Relaxed crystal structures

BeSnF6 (R-3), relaxed in r2SCAN:
{"group": "R-3", "cell": {"a": 4.858, "c": 12.888}, "sites": [["Sn", "3a", 0, 0, 0], ["Be", "3b", 0, 0, 0.5], ["F", "18f", 0.2996, 0.3569, 0.0883]]}

LiSn2F9 (P-3c1), relaxed in r2SCAN:
{"group": "P-3c1", "cell": {"a": 5.1, "c": 13.738}, "sites": [["Li", "2b", 0, 0, 0], ["Sn", "4d", "1/3", "2/3", 0.1542], ["F", "6f", 0.3857, 0, 0.25], ["F", "12g", 0.301, 0.323, 0.0863]]}

NaSn2F9 (P-3c1), relaxed in r2SCAN:
{"group": "P-3c1", "cell": {"a": 5.17, "c": 15.036}, "sites": [["Na", "2b", 0, 0, 0], ["Sn", "4d", "1/3", "2/3", 0.1638], ["F", "6f", 0.3868, 0, 0.25], ["F", "12g", 0.3114, 0.3362, 0.0995]]}

LiAlSn2F12 (R-3), relaxed in r2SCAN:
{"group": "R-3", "cell": {"a": 5.007, "c": 27.023}, "sites": [["Li", "3a", 0, 0, 0], ["Al", "3b", 0, 0, 0.5], ["Sn", "6c", 0, 0, 0.2538], ["F", "18f", 0.6954, 0.68, 0.0446], ["F", "18f", 0.3946, 0.4027, 0.1288]]}

LiAlSn2F12 (P-1), relaxed in r2SCAN:
{"group": "P-1", "cell": {"a": 7.371, "b": 7.37, "c": 8.703, "alpha": 113.33, "beta": 113.57, "gamma": 86.3}, "sites": [["Li", "2i", 0.8792, 0.6249, 0.7494], ["Al", "2i", 0.3756, 0.1273, 0.7499], ["Sn", "2i", 0.3794, 0.62, 0.743], ["Sn", "2i", 0.8763, 0.1346, 0.7565], ["F", "2i", 0.1074, 0.6651, 0.6942], ["F", "2i", 0.6603, 0.5998, 0.8267], ["F", "2i", 0.8496, 0.9127, 0.8105], ["F", "2i", 0.8946, 0.3301, 0.6676], ["F", "2i", 0.0679, 0.6757, -0.0017], ["F", "2i", 0.6768, 0.5687, 0.5031], ["F", "2i", 0.5777, 0.1541, 0.6895], ["F", "2i", 0.167, 0.0951, 0.8001], ["F", "2i", 0.3442, 0.3878, 0.806], ["F", "2i", 0.4147, 0.8691, 0.7041], ["F", "2i", 0.5493, 0.1928, 0.9869], ["F", "2i", 0.2058, 0.0616, 0.5123]]}

LiAlSn2F12 (P-31c), relaxed in r2SCAN:
{"group": "P-31c", "cell": {"a": 4.995, "c": 18.226}, "sites": [["Al", "2b", 0, 0, 0], ["Li", "2c", "1/3", "2/3", 0.25], ["Sn", "4f", "2/3", "1/3", 0.1292], ["F", "12i", 0.94, 0.265, 0.0562], ["F", "12i", 0.637, 0.9873, 0.1819]]}
